Relaxed structures from a DFT study of Cu on Mo's site in free-standing monolayer 2H-MoTe2

They can include metastable forms and reference structures, such as a clean host or a free molecule. Learned potentials proposed many of the starting structures, and made any amorphous part.

A slab (CuMo35Te72, charge -2, net moment 1 μB), relaxed in r2SCAN+rVV10:
108
Lattice="21.2375 0 0 -10.6187 18.3922 0 0 0 20" pbc="T T F"
Te 7.1 2.039 8.216
Te 10.634 2.042 8.208
Te 14.167 2.025 8.211
Te 17.721 1.997 8.239
Te 3.572 2.063 8.23
Te 5.315 5.13 8.216
Te 8.859 5.115 8.211
Te 12.405 5.109 8.213
Te 15.953 5.098 8.22
Te -1.75 5.16 8.152
Te 1.785 5.178 8.156
Te -3.54 8.181 8.207
Te 0.002 8.19 8.221
Te 3.542 8.196 8.201
Te 7.084 8.188 8.208
Te 10.627 8.187 8.214
Te 14.163 8.176 8.202
Te -5.305 11.237 8.208
Te -1.771 11.24 8.195
Te 1.754 11.242 8.201
Te 5.282 11.231 8.201
Te 8.837 11.253 8.211
Te 12.392 11.264 8.219
Te -7.028 14.297 8.152
Te -3.528 14.3 8.22
Te -0.007 14.292 8.201
Te 3.508 14.287 8.209
Te 7.011 14.262 8.18
Te 10.589 14.343 8.239
Te 5.243 17.331 8.182
Te 8.749 17.307 8.216
Te -5.246 17.35 8.157
Te -1.751 17.363 8.201
Te 1.75 17.351 8.199
Te 0.018 2.098 8.281
Te -8.805 17.362 8.284
Cu 0.903 0.528 9.996
Mo 15.931 3.049 10.001
Mo 5.342 3.085 10
Mo 8.872 3.066 10
Mo 12.401 3.06 10
Mo -1.816 3.218 10
Mo 1.846 3.244 9.999
Mo -3.498 6.143 10
Mo 0.015 6.131 10
Mo 10.632 6.137 10
Mo 14.175 6.14 10
Mo 3.524 6.172 10.001
Mo 7.091 6.15 10.001
Mo -1.779 9.216 10
Mo 1.779 9.215 10.002
Mo 5.304 9.2 10.002
Mo 8.85 9.208 10.001
Mo 12.406 9.205 10
Mo 15.926 9.194 10
Mo -3.528 12.246 10
Mo 3.512 12.246 10.003
Mo 7.028 12.236 10.003
Mo -7.051 12.291 10
Mo -0.013 12.254 10.002
Mo 10.606 12.267 10.001
Mo -8.744 15.21 10
Mo -5.304 15.339 10
Mo -1.751 15.326 10.001
Mo 1.743 15.312 10.002
Mo 5.266 15.3 10.003
Mo 8.714 15.26 10.003
Mo 6.962 18.306 10.002
Mo -6.892 18.369 9.998
Mo -3.514 18.36 10
Mo 0.001 18.385 10.001
Mo 3.494 18.36 10.002
Te 0.02 2.095 11.714
Te -8.809 17.364 11.711
Te 7.1 2.039 11.784
Te 10.634 2.042 11.793
Te 14.167 2.027 11.791
Te 17.722 1.998 11.763
Te 3.571 2.062 11.768
Te 5.315 5.129 11.784
Te 8.86 5.115 11.789
Te 12.405 5.109 11.787
Te 15.953 5.099 11.78
Te -1.75 5.16 11.848
Te 1.785 5.177 11.843
Te -3.54 8.181 11.793
Te 0.001 8.189 11.78
Te 3.542 8.194 11.802
Te 7.085 8.187 11.795
Te 10.628 8.187 11.787
Te 14.163 8.176 11.798
Te -5.305 11.236 11.791
Te -1.772 11.239 11.806
Te 1.753 11.241 11.804
Te 5.282 11.23 11.805
Te 8.838 11.253 11.792
Te 12.393 11.263 11.781
Te -7.028 14.298 11.848
Te -3.529 14.3 11.78
Te -0.008 14.292 11.803
Te 3.507 14.287 11.797
Te 7.012 14.262 11.826
Te 10.591 14.342 11.763
Te 5.242 17.332 11.824
Te 8.753 17.309 11.784
Te -5.247 17.351 11.842
Te -1.752 17.363 11.8
Te 1.749 17.352 11.804

A slab (CuMo35Te72, charge -2, net moment 1 μB), relaxed in r2SCAN+rVV10:
108
Lattice="21.2375 0 0 -10.6187 18.3922 0 0 0 20" pbc="T T F"
Te 8.647 17.253 8.008
Te 7.002 14.247 8.148
Te 5.222 17.333 8.149
Te 14.166 2.033 8.242
Te -1.737 5.152 8.24
Te 1.746 11.227 8.246
Te 5.281 11.218 8.232
Te 8.844 11.252 8.241
Te -7.025 14.311 8.239
Te -0.023 14.292 8.247
Te 3.491 14.278 8.219
Te 1.737 17.357 8.232
Te 7.07 2.04 8.311
Te 10.617 2.045 8.261
Te 17.748 2.047 8.261
Te 1.769 5.105 8.298
Te 5.302 5.103 8.311
Te 8.85 5.109 8.273
Te 12.403 5.112 8.259
Te 15.957 5.114 8.265
Te -3.534 8.18 8.266
Te 0.004 8.168 8.296
Te 3.534 8.169 8.267
Te 7.08 8.173 8.26
Te 10.628 8.185 8.26
Te 14.167 8.179 8.252
Te -5.302 11.242 8.267
Te -1.775 11.237 8.253
Te 12.407 11.262 8.264
Te -3.543 14.312 8.295
Te 10.646 14.347 8.264
Te -5.315 17.372 8.3
Te -1.778 17.369 8.267
Te 3.532 2.039 8.386
Te -8.942 17.41 8.549
Te -0.009 1.942 8.552
Mo 8.715 15.26 9.941
Mo 6.957 18.314 9.939
Mo 12.4 3.058 10.041
Mo 15.934 3.055 10.028
Mo 14.175 6.141 10.048
Mo 5.304 9.199 10.049
Mo 8.848 9.21 10.041
Mo 12.406 9.206 10.048
Mo 3.515 12.246 10.028
Mo -0.012 12.255 10.049
Mo 7.034 12.253 10.019
Mo 10.613 12.269 10.029
Mo 1.745 15.314 10.028
Mo 5.274 15.305 9.979
Mo 0 18.386 10.049
Mo 3.509 18.357 10.019
Mo 5.328 3.077 10.124
Mo 8.867 3.068 10.07
Mo -1.814 3.23 10.105
Mo -3.501 6.144 10.062
Mo 0.004 6.13 10.101
Mo 7.091 6.146 10.07
Mo 10.63 6.137 10.051
Mo 3.526 6.165 10.09
Mo -5.31 9.195 10.054
Mo -1.776 9.215 10.063
Mo 1.779 9.212 10.063
Mo -3.526 12.247 10.063
Mo -7.05 12.287 10.062
Mo -8.726 15.204 10.105
Mo -5.308 15.329 10.101
Mo -1.752 15.328 10.063
Mo -3.517 18.364 10.091
Mo 1.841 3.197 10.188
Mo -6.933 18.389 10.189
Cu 0.693 0.398 10.407
Te 8.983 17.446 11.484
Te 10.646 2.039 11.845
Te 14.176 2.017 11.817
Te 17.706 1.959 11.784
Te 12.407 5.105 11.833
Te 15.946 5.089 11.829
Te 7.089 8.2 11.845
Te 10.624 8.192 11.832
Te 14.16 8.175 11.847
Te 1.767 11.254 11.847
Te 5.295 11.251 11.83
Te 8.835 11.267 11.817
Te 12.379 11.264 11.83
Te 0.011 14.295 11.846
Te 3.531 14.301 11.803
Te 7.034 14.31 11.807
Te 10.548 14.354 11.783
Te 5.293 17.329 11.805
Te 1.772 17.352 11.831
Te 7.118 2.039 11.877
Te 5.324 5.146 11.877
Te 8.868 5.12 11.853
Te -1.773 5.177 11.944
Te -3.544 8.185 11.851
Te 0.001 8.206 11.855
Te 3.549 8.212 11.866
Te -5.302 11.23 11.85
Te -1.764 11.243 11.863
Te -7.021 14.266 11.945
Te -3.512 14.29 11.856
Te -1.733 17.36 11.867
Te 3.589 2.073 11.951
Te 0.005 2.232 11.99
Te 1.79 5.21 11.953
Te -8.684 17.277 11.992
Te -5.214 17.338 11.952

A slab (CuMo35Te72, charge -2, net moment 1 μB), relaxed in r2SCAN+rVV10:
108
Lattice="21.2375 0 0 -10.6187 18.3922 0 0 0 20" pbc="T T F"
Te -0.009 2.195 8.048
Te -6.983 14.246 8.021
Te -8.661 17.273 8.006
Te 7.118 2.042 8.123
Te 3.588 2.073 8.053
Te 5.323 5.145 8.13
Te 8.867 5.124 8.149
Te -1.777 5.157 8.085
Te 1.782 5.193 8.056
Te 3.547 8.205 8.138
Te -1.757 11.237 8.14
Te -3.494 14.285 8.138
Te -5.202 17.334 8.053
Te -1.725 17.361 8.133
Te 10.646 2.042 8.162
Te 14.172 2.024 8.194
Te 17.683 1.976 8.212
Te 12.403 5.111 8.169
Te 15.94 5.096 8.187
Te -3.541 8.183 8.15
Te 0 8.196 8.154
Te 7.089 8.203 8.153
Te 10.624 8.201 8.174
Te 14.159 8.18 8.156
Te -5.296 11.225 8.157
Te 1.769 11.249 8.155
Te 5.297 11.251 8.18
Te 8.836 11.279 8.177
Te 12.38 11.275 8.163
Te 0.018 14.292 8.158
Te 3.529 14.304 8.199
Te 7.015 14.307 8.168
Te 10.545 14.4 8.245
Te 5.305 17.341 8.225
Te 1.775 17.354 8.168
Te 8.963 17.444 8.508
Cu 0.667 0.344 9.607
Mo 3.694 -0.001 9.812
Mo 1.84 3.184 9.828
Mo 5.329 3.073 9.881
Mo 8.863 3.071 9.933
Mo -1.844 3.195 9.919
Mo 0.006 6.121 9.911
Mo -3.502 6.155 9.949
Mo 3.52 6.158 9.915
Mo 7.092 6.152 9.933
Mo -1.779 9.212 9.943
Mo 1.781 9.209 9.942
Mo -3.516 12.249 9.938
Mo -7.052 12.296 9.934
Mo -8.646 15.209 9.871
Mo -5.294 15.31 9.894
Mo -1.747 15.327 9.937
Mo -3.506 18.367 9.91
Mo 12.397 3.07 9.965
Mo 15.932 3.059 9.986
Mo 10.629 6.141 9.952
Mo 14.163 6.15 9.959
Mo -5.306 9.189 9.95
Mo 5.306 9.192 9.953
Mo 8.842 9.223 9.959
Mo 12.41 9.222 9.953
Mo -0.006 12.249 9.954
Mo 3.511 12.25 9.975
Mo 7.045 12.268 9.982
Mo 10.615 12.275 9.964
Mo 1.747 15.32 9.975
Mo 5.279 15.288 10.026
Mo 0.004 18.383 9.954
Mo 3.497 18.36 9.989
Mo 8.638 15.282 10.055
Mo 6.962 18.376 10.08
Te -0.02 1.918 11.452
Te -8.916 17.396 11.459
Te 3.537 2.032 11.627
Te 7.071 2.039 11.693
Te 10.614 2.047 11.74
Te 1.768 5.096 11.714
Te 5.303 5.102 11.69
Te 8.848 5.113 11.73
Te 12.396 5.12 11.75
Te 15.949 5.128 11.741
Te -3.532 8.184 11.747
Te 0.004 8.164 11.71
Te 3.535 8.164 11.737
Te 7.082 8.177 11.744
Te 10.627 8.197 11.736
Te -5.3 11.244 11.727
Te 12.405 11.279 11.737
Te -3.532 14.309 11.708
Te 10.646 14.4 11.681
Te -5.302 17.363 11.692
Te -1.773 17.368 11.735
Te 14.156 2.038 11.766
Te 17.72 2.071 11.786
Te -1.742 5.144 11.762
Te 14.162 8.189 11.753
Te -1.771 11.236 11.751
Te 1.749 11.223 11.759
Te 5.285 11.219 11.761
Te 8.852 11.266 11.76
Te -7.005 14.309 11.775
Te -0.02 14.29 11.754
Te 3.488 14.278 11.786
Te 5.223 17.338 11.842
Te 1.735 17.358 11.778
Te 6.987 14.241 11.877
Te 8.635 17.264 11.994

A slab (CuMo35Te72, charge -2, net moment 3 μB), relaxed in r2SCAN+rVV10:
108
Lattice="21.2375 0 0 -10.6187 18.3922 0 0 0 20" pbc="T T F"
Te -8.635 17.257 7.976
Te -6.989 14.24 8.115
Te -5.217 17.339 8.139
Te 7.095 2.039 8.228
Te 3.524 2.089 8.203
Te 5.3 5.136 8.246
Te 8.857 5.116 8.248
Te 1.758 5.174 8.23
Te 3.534 8.197 8.246
Te 7.081 8.186 8.244
Te -5.287 11.215 8.245
Te -1.753 11.224 8.248
Te 12.391 11.255 8.24
Te -3.491 14.28 8.22
Te 6.998 14.287 8.228
Te -1.728 17.36 8.226
Te 10.643 2.044 8.264
Te 14.193 2.035 8.315
Te -1.759 5.088 8.31
Te 12.407 5.105 8.276
Te 15.951 5.084 8.319
Te -3.53 8.158 8.276
Te -0.004 8.172 8.289
Te 10.623 8.187 8.261
Te 14.168 8.165 8.264
Te 1.766 11.239 8.254
Te 5.291 11.238 8.262
Te 8.831 11.262 8.253
Te 0.019 14.292 8.251
Te 3.527 14.305 8.289
Te 10.569 14.372 8.29
Te 1.785 17.367 8.274
Te 5.317 17.359 8.326
Te 17.745 2.009 8.394
Te 0.053 1.987 8.474
Te 8.901 17.349 8.483
Mo -8.676 15.28 9.906
Mo -6.968 18.375 9.888
Mo 5.32 3.069 10.001
Mo 8.856 3.066 10.033
Mo 7.084 6.146 10.035
Mo 10.622 6.135 10.049
Mo 3.523 6.175 10.045
Mo 5.307 9.192 10.045
Mo 8.839 9.213 10.042
Mo 12.403 9.213 10.043
Mo -7.05 12.273 10.018
Mo -3.517 12.25 10.032
Mo 10.619 12.263 10.026
Mo -5.289 15.304 9.968
Mo -1.748 15.323 10.028
Mo -3.504 18.361 10.006
Mo 12.396 3.064 10.075
Mo 15.938 3.057 10.134
Mo 1.845 3.227 10.069
Mo -3.522 6.149 10.097
Mo 0.008 6.137 10.091
Mo 14.163 6.138 10.077
Mo -5.302 9.189 10.057
Mo -1.776 9.209 10.066
Mo 1.779 9.214 10.058
Mo 3.516 12.248 10.063
Mo 0.001 12.253 10.052
Mo 7.043 12.266 10.059
Mo 8.646 15.201 10.121
Mo 1.751 15.322 10.068
Mo 5.286 15.292 10.107
Mo 0.004 18.384 10.052
Mo 3.516 18.372 10.1
Mo -1.766 3.145 10.18
Mo 6.991 18.348 10.192
Cu 20.61 0.33 10.377
Te -9.054 17.507 11.448
Te 10.687 14.387 11.742
Te 3.558 1.981 11.762
Te 7.07 2.025 11.798
Te 10.603 2.042 11.842
Te 5.308 5.098 11.808
Te 8.842 5.108 11.828
Te 7.084 8.176 11.836
Te 10.62 8.194 11.827
Te 5.292 11.217 11.847
Te -5.304 11.256 11.825
Te 8.858 11.263 11.83
Te 12.4 11.276 11.819
Te -7.045 14.334 11.814
Te -3.542 14.313 11.798
Te -0.021 14.296 11.848
Te -5.328 17.355 11.767
Te -1.78 17.36 11.831
Te 14.14 2.035 11.891
Te 17.701 2.045 11.949
Te 12.38 5.118 11.857
Te 15.929 5.13 11.886
Te -1.764 5.184 11.936
Te 1.804 5.182 11.911
Te -3.541 8.202 11.872
Te 0.006 8.202 11.855
Te 3.548 8.191 11.851
Te 14.154 8.195 11.853
Te 1.756 11.239 11.861
Te -1.773 11.253 11.852
Te 3.493 14.278 11.87
Te 5.222 17.323 11.94
Te 1.733 17.358 11.873
Te 0.065 2.219 11.973
Te 6.98 14.216 11.963
Te 8.67 17.212 12.024

A slab (CuMo35Te72, charge -2, net moment 5 μB), relaxed in r2SCAN+rVV10:
108
Lattice="21.2375 0 0 -10.6187 18.3922 0 0 0 20" pbc="T T F"
Te -8.609 17.233 7.989
Te -6.968 14.225 8.136
Te -5.184 17.316 8.136
Te 1.746 5.193 8.243
Te -3.476 14.27 8.242
Te 6.996 14.285 8.244
Te 7.076 2.037 8.259
Te 10.635 2.045 8.29
Te 14.188 2.037 8.341
Te 3.466 2.058 8.303
Te -1.758 5.121 8.332
Te 5.287 5.122 8.275
Te 8.844 5.108 8.285
Te 12.401 5.103 8.303
Te 15.95 5.089 8.34
Te -3.531 8.165 8.301
Te -0.005 8.188 8.315
Te 3.534 8.192 8.287
Te 7.076 8.178 8.269
Te 10.618 8.18 8.284
Te 14.166 8.162 8.289
Te -5.28 11.209 8.265
Te -1.747 11.227 8.275
Te 1.77 11.242 8.28
Te 5.293 11.238 8.287
Te 12.394 11.247 8.258
Te 8.828 11.254 8.276
Te 0.024 14.294 8.276
Te 3.528 14.306 8.315
Te 10.571 14.363 8.302
Te -1.727 17.363 8.265
Te 1.784 17.37 8.301
Te 5.307 17.357 8.332
Te 17.748 2.017 8.423
Te 0.041 2.016 8.491
Te 8.892 17.348 8.49
Mo -8.665 15.256 9.917
Mo -6.925 18.27 9.917
Mo 5.317 3.07 10.042
Mo -7.043 12.261 10.037
Mo 10.621 12.254 10.042
Mo -5.265 15.302 9.991
Mo -3.52 18.362 10.038
Mo 10.628 0 10.081
Mo 8.844 3.052 10.065
Mo 12.387 3.063 10.101
Mo 1.783 3.308 10.131
Mo 7.065 6.141 10.067
Mo 10.618 6.132 10.076
Mo 14.16 6.136 10.101
Mo -3.528 6.16 10.124
Mo 0.015 6.164 10.125
Mo 3.516 6.158 10.081
Mo -5.304 9.191 10.081
Mo -1.777 9.216 10.094
Mo 1.773 9.222 10.088
Mo 5.315 9.195 10.073
Mo 8.835 9.204 10.066
Mo 12.399 9.208 10.065
Mo -3.514 12.246 10.056
Mo 3.52 12.247 10.089
Mo 0.008 12.258 10.079
Mo 7.044 12.27 10.082
Mo 8.648 15.194 10.131
Mo -1.742 15.315 10.056
Mo 1.751 15.325 10.095
Mo 5.29 15.3 10.126
Mo 3.522 18.37 10.124
Mo 15.932 3.066 10.154
Mo -1.762 3.186 10.198
Mo 6.982 18.328 10.198
Cu 20.637 0.348 10.376
Te -9.031 17.476 11.467
Te 3.51 1.948 11.753
Te 7.057 2.019 11.838
Te 5.297 5.091 11.85
Te 8.86 11.26 11.85
Te 12.4 11.272 11.838
Te -7.036 14.323 11.829
Te -3.533 14.303 11.827
Te 10.689 14.379 11.753
Te -5.302 17.325 11.829
Te 10.6 2.043 11.876
Te 14.141 2.037 11.912
Te 17.707 2.041 11.949
Te 8.834 5.103 11.853
Te 12.377 5.117 11.883
Te 15.927 5.131 11.912
Te -3.546 8.21 11.899
Te 0.001 8.223 11.891
Te 3.551 8.195 11.873
Te 7.083 8.174 11.867
Te 10.618 8.191 11.853
Te 14.151 8.194 11.876
Te 1.762 11.246 11.891
Te 5.298 11.221 11.874
Te -5.303 11.253 11.851
Te -1.769 11.258 11.878
Te -0.014 14.298 11.878
Te 3.501 14.282 11.891
Te -1.777 17.36 11.852
Te 1.738 17.361 11.899
Te 0.047 2.244 12.011
Te -1.769 5.208 11.966
Te 1.795 5.23 11.983
Te 6.989 14.224 11.983
Te 8.702 17.23 12.01
Te 5.226 17.323 11.966

A slab (CuMo35Te72, charge -2, net moment 1 μB), relaxed in HSE06:
108
Lattice="21.0747 0 0 -10.5374 18.2512 0 0 0 20" pbc="T T F"
Te 8.569 17.1 8.035
Te 14.059 2.015 8.25
Te -1.72 5.125 8.231
Te 5.238 11.129 8.244
Te 6.933 14.125 8.161
Te -6.965 14.195 8.234
Te 3.46 14.165 8.231
Te 1.724 17.223 8.243
Te 5.174 17.19 8.165
Te 7.018 2.023 8.312
Te 10.538 2.029 8.264
Te 17.618 2.019 8.289
Te 1.758 5.103 8.279
Te 5.261 5.068 8.314
Te 8.781 5.068 8.28
Te 12.308 5.07 8.266
Te 15.836 5.072 8.268
Te -3.508 8.12 8.268
Te 0.004 8.118 8.295
Te 3.509 8.114 8.272
Te 7.025 8.109 8.267
Te 10.546 8.119 8.267
Te 14.057 8.113 8.253
Te 1.734 11.144 8.253
Te -5.261 11.153 8.269
Te -1.76 11.153 8.254
Te 8.773 11.16 8.252
Te 12.311 11.171 8.269
Te -3.51 14.198 8.295
Te -0.021 14.182 8.251
Te 10.556 14.23 8.283
Te -5.257 17.227 8.284
Te -1.758 17.235 8.271
Te 3.508 2.024 8.391
Te 0.011 1.962 8.538
Te -8.853 17.274 8.52
Mo 12.305 3.031 10.041
Mo 15.807 3.036 10.031
Mo 10.549 6.088 10.05
Mo 14.07 6.093 10.044
Mo 8.779 9.134 10.043
Mo 12.313 9.131 10.046
Mo 15.802 9.123 10.048
Mo 6.976 12.15 10.026
Mo -0.013 12.162 10.048
Mo 3.485 12.151 10.033
Mo 10.532 12.16 10.032
Mo 8.622 15.119 9.956
Mo 1.728 15.194 10.032
Mo 5.22 15.179 9.991
Mo 6.892 18.147 9.957
Mo -0.001 18.248 10.048
Mo 3.48 18.216 10.024
Mo 8.802 3.039 10.067
Mo 5.295 3.058 10.115
Mo -1.787 3.235 10.103
Mo -3.475 6.1 10.055
Mo 0.003 6.1 10.092
Mo 3.498 6.126 10.086
Mo 7.034 6.099 10.068
Mo -1.764 9.149 10.057
Mo 1.765 9.146 10.061
Mo 5.265 9.126 10.051
Mo -6.994 12.189 10.058
Mo -3.498 12.151 10.057
Mo -8.644 15.085 10.098
Mo -5.259 15.209 10.091
Mo -1.736 15.209 10.059
Mo -3.488 18.219 10.084
Mo 1.823 3.224 10.162
Mo -6.856 18.22 10.171
Cu 0.641 0.377 10.365
Te 8.866 17.274 11.525
Te 17.576 1.945 11.77
Te 10.564 2.024 11.839
Te 14.067 2.003 11.812
Te 8.799 5.077 11.843
Te 12.314 5.065 11.823
Te 15.826 5.053 11.82
Te -3.518 8.125 11.837
Te 7.034 8.133 11.841
Te 10.545 8.125 11.824
Te 14.053 8.11 11.838
Te -0.002 8.152 11.845
Te -5.26 11.141 11.838
Te 1.748 11.168 11.841
Te 5.249 11.157 11.829
Te 8.766 11.173 11.814
Te 12.29 11.172 11.822
Te -3.482 14.177 11.842
Te 0.007 14.185 11.84
Te 3.493 14.185 11.806
Te 6.962 14.179 11.819
Te 10.471 14.233 11.773
Te 1.753 17.22 11.825
Te 5.233 17.189 11.814
Te 7.062 2.02 11.864
Te 3.551 2.053 11.913
Te 5.28 5.106 11.866
Te -1.758 5.155 11.937
Te 1.771 5.186 11.948
Te 3.52 8.151 11.859
Te -1.752 11.158 11.852
Te -6.957 14.153 11.933
Te -8.63 17.154 11.942
Te -5.161 17.194 11.944
Te -1.719 17.226 11.856
Te 0.006 2.225 11.965

A slab (CuMo35Te72, charge -2, net moment 1 μB), relaxed in HSE06:
108
Lattice="21.0747 0 0 -10.5374 18.2512 0 0 0 20" pbc="T T F"
Te -8.606 17.141 8.038
Te 3.555 2.046 8.092
Te 7.062 2.017 8.137
Te 0.002 2.201 8.06
Te -1.76 5.148 8.071
Te 5.28 5.104 8.14
Te 1.772 5.184 8.061
Te 3.521 8.148 8.148
Te -6.951 14.149 8.067
Te -5.159 17.188 8.056
Te -1.717 17.222 8.145
Te 10.56 2.023 8.163
Te 14.059 2.004 8.189
Te 17.561 1.951 8.23
Te 8.796 5.079 8.161
Te 12.309 5.067 8.179
Te 15.819 5.056 8.182
Te -3.52 8.124 8.166
Te -0.001 8.145 8.161
Te 7.034 8.135 8.165
Te 10.543 8.13 8.181
Te 14.049 8.113 8.166
Te -5.26 11.14 8.168
Te -1.751 11.153 8.152
Te 1.75 11.163 8.163
Te 5.252 11.158 8.179
Te 8.768 11.179 8.192
Te 12.289 11.177 8.184
Te -3.478 14.171 8.159
Te 0.009 14.179 8.163
Te 3.494 14.182 8.198
Te 6.966 14.187 8.188
Te 10.473 14.246 8.234
Te 1.75 17.216 8.175
Te 5.224 17.189 8.183
Te 8.858 17.291 8.479
Cu 0.659 0.374 9.64
Mo 1.813 3.203 9.832
Mo -6.834 18.215 9.841
Mo 8.799 3.039 9.935
Mo 5.297 3.055 9.888
Mo -1.796 3.221 9.906
Mo -3.48 6.098 9.946
Mo 0.004 6.091 9.913
Mo 3.497 6.12 9.92
Mo 7.033 6.101 9.937
Mo -1.764 9.144 9.947
Mo 1.765 9.142 9.945
Mo -3.496 12.147 9.947
Mo -6.993 12.189 9.949
Mo -8.629 15.085 9.902
Mo -5.252 15.201 9.912
Mo -1.734 15.204 9.943
Mo -3.482 18.215 9.918
Mo 12.299 3.033 9.961
Mo 15.797 3.04 9.971
Mo 10.546 6.09 9.954
Mo 14.064 6.096 9.958
Mo 5.265 9.125 9.956
Mo 8.777 9.139 9.963
Mo 12.312 9.135 9.96
Mo 15.801 9.121 9.956
Mo 3.485 12.15 9.972
Mo -0.011 12.157 9.956
Mo 6.979 12.156 9.98
Mo 10.533 12.169 9.973
Mo 8.625 15.143 10.045
Mo 1.729 15.191 9.971
Mo 5.218 15.181 10.012
Mo -0.001 18.245 9.953
Mo 3.473 18.215 9.977
Mo 6.868 18.158 10.046
Te -0.005 1.947 11.487
Te -8.832 17.279 11.468
Te 3.507 2.024 11.611
Te 7.019 2.019 11.69
Te 10.535 2.027 11.737
Te 17.6 2.025 11.72
Te 1.753 5.084 11.719
Te 5.261 5.064 11.692
Te 8.779 5.068 11.724
Te 12.304 5.071 11.737
Te 15.829 5.075 11.735
Te -3.509 8.116 11.735
Te 0.004 8.111 11.709
Te 3.509 8.11 11.733
Te 7.026 8.11 11.74
Te 10.544 8.122 11.738
Te -1.759 11.148 11.75
Te -5.26 11.151 11.736
Te 12.31 11.176 11.737
Te -3.504 14.193 11.71
Te 10.558 14.246 11.715
Te -5.238 17.22 11.725
Te -1.755 17.231 11.732
Te 14.051 2.015 11.751
Te -1.727 5.12 11.77
Te 14.054 8.115 11.751
Te 1.735 11.141 11.753
Te 5.24 11.131 11.761
Te 8.775 11.166 11.754
Te 6.938 14.136 11.839
Te -6.959 14.197 11.773
Te -0.019 14.178 11.751
Te 3.461 14.164 11.773
Te 1.72 17.221 11.76
Te 5.163 17.191 11.842
Te 8.561 17.123 11.962

A slab (CuMo35Te72, charge -2, net moment 3 μB), relaxed in HSE06:
108
Lattice="21.0747 0 0 -10.5374 18.2512 0 0 0 20" pbc="T T F"
Te -8.576 17.119 8
Te -6.933 14.125 8.126
Te -5.171 17.199 8.148
Te 7.038 2.022 8.235
Te 3.488 2.067 8.229
Te 1.744 5.15 8.225
Te 7.025 8.122 8.247
Te 12.296 11.166 8.248
Te -3.466 14.168 8.229
Te 6.936 14.172 8.222
Te -1.717 17.227 8.234
Te 10.559 2.028 8.267
Te 14.082 2.019 8.315
Te 15.827 5.047 8.32
Te -1.748 5.067 8.308
Te 5.258 5.096 8.251
Te 8.786 5.075 8.255
Te 12.309 5.065 8.28
Te -3.507 8.101 8.279
Te -0.008 8.118 8.29
Te 3.507 8.136 8.251
Te 10.54 8.123 8.269
Te 14.057 8.102 8.269
Te -5.248 11.128 8.255
Te -1.744 11.141 8.253
Te 1.748 11.154 8.255
Te 5.247 11.151 8.265
Te 8.762 11.174 8.26
Te 0.014 14.183 8.255
Te 3.493 14.193 8.288
Te 10.492 14.261 8.312
Te 1.766 17.233 8.275
Te 5.266 17.219 8.317
Te 17.612 1.994 8.399
Te 0.041 2.004 8.454
Te 8.822 17.208 8.472
Mo -8.592 15.151 9.923
Mo -6.904 18.206 9.9
Mo 8.786 3.04 10.032
Mo 5.284 3.051 10.004
Mo 3.496 6.13 10.042
Mo 7.027 6.1 10.033
Mo 10.54 6.086 10.047
Mo 5.267 9.121 10.041
Mo 8.766 9.14 10.041
Mo 12.309 9.139 10.043
Mo -6.996 12.175 10.022
Mo -3.489 12.156 10.033
Mo -0.001 12.159 10.049
Mo 10.537 12.156 10.029
Mo -5.243 15.18 9.976
Mo -1.736 15.204 10.028
Mo -3.478 18.222 10.008
Mo 0.003 18.244 10.049
Mo 12.3 3.04 10.07
Mo 15.814 3.035 10.125
Mo 1.814 3.233 10.07
Mo -3.498 6.108 10.092
Mo 0.006 6.103 10.086
Mo 14.052 6.09 10.073
Mo -5.265 9.116 10.056
Mo -1.765 9.143 10.063
Mo 1.761 9.147 10.054
Mo 3.484 12.153 10.057
Mo 6.984 12.171 10.055
Mo 8.559 15.072 10.116
Mo 1.734 15.205 10.062
Mo 5.238 15.17 10.097
Mo 3.486 18.229 10.092
Mo -1.745 3.141 10.17
Mo 6.921 18.194 10.178
Cu 20.468 0.33 10.352
Te -8.964 17.354 11.479
Te 3.524 1.967 11.746
Te 10.599 14.272 11.73
Te 7.015 2.011 11.793
Te 10.522 2.026 11.833
Te 5.265 5.062 11.801
Te 8.772 5.068 11.819
Te 12.285 5.076 11.846
Te 0.003 8.147 11.845
Te 3.52 8.133 11.839
Te 7.027 8.113 11.829
Te 10.536 8.129 11.818
Te 14.044 8.128 11.846
Te 5.247 11.13 11.835
Te -5.263 11.166 11.819
Te -1.759 11.167 11.844
Te 8.783 11.173 11.822
Te 12.304 11.184 11.816
Te -6.981 14.212 11.824
Te -3.511 14.199 11.796
Te -0.02 14.186 11.838
Te -5.274 17.215 11.775
Te -1.764 17.227 11.822
Te 14.033 2.018 11.876
Te 17.571 2.027 11.922
Te 15.806 5.089 11.873
Te -1.754 5.159 11.923
Te 1.788 5.162 11.909
Te -3.517 8.142 11.863
Te 1.741 11.154 11.85
Te 3.462 14.167 11.856
Te 1.719 17.225 11.86
Te 5.175 17.185 11.927
Te 0.061 2.222 11.959
Te 6.915 14.103 11.956
Te 8.598 17.076 12
